Tetragonal Na4CaTe2Cl2 from first principles

Na4CaTe2Cl2 was modelled from Na4MgTe2Cl2 (I4/mmm; itself a randomly generated crystal) by replacing Mg by Ca.

Structure relaxed by PBE in our DFT code. Also run on that structure: the hybrid HSE06@PBE (GPAW). Relaxed separately: the machine-learned potential SevenNet-l3i5.

Computing times, on virtual CPUs of a shared Intel Xeon (Granite Rapids) server
Method | k-points | One run
PBE (our DFT code) | 6×6×6 | 26 s on 1 CPU
HSE06@PBE (GPAW) | 3×3×3 | not given
SevenNet-l3i5 | n/a | under 1 s on 1 CPU
One run is the wall time to compute the 9-atom cell from scratch, at fixed geometry with those k-points, plus any analysis of its bands, orbitals and charges, which differs between methods.

A machine-learned potential finds that this structure, once disturbed, distorts and gains at least 38 meV per atom. The HSE06@PBE k-mesh misses a band edge, which was reached by a step of 0.33 eV along the PBE bands. Spin-orbit coupling is left out of the properties listed below, though the crystal holds Te.

Tetragonal, I4/mmm (No. 139), with a = 6.152 Å, c = 13.624 Å
Na 4e (0, 0, 0.0966), 4d (0, 1/2, 1/4)
Ca 2b (0, 0, 1/2)
Cl 4e (0, 0, 0.2850)
Te 4c (0, 1/2, 0)

Ca has 2 Cl at 2.93 and 4 Te at 3.08 Å.

Property | Method and value
Band gap (eV) | PBE gives 1.11, HSE06@PBE gives 1.80
Formation energy (eV/atom) | PBE gives −1.374, SevenNet-l3i5 gives −1.390
Volume per atom (Å³) | PBE gives 28.65, SevenNet-l3i5 gives 28.45
Harmonic-mean electron mass (m_e) | PBE gives 0.285
Harmonic-mean hole mass (m_e) | PBE gives 0.63

In PBE the gap is indirect; the valence edge is mainly Te p; the conduction edge is mainly Na s and Te s.

At 0 K, SevenNet-l3i5 finds it unstable, with imaginary vibration at the zone centre (down to 34i cm⁻¹).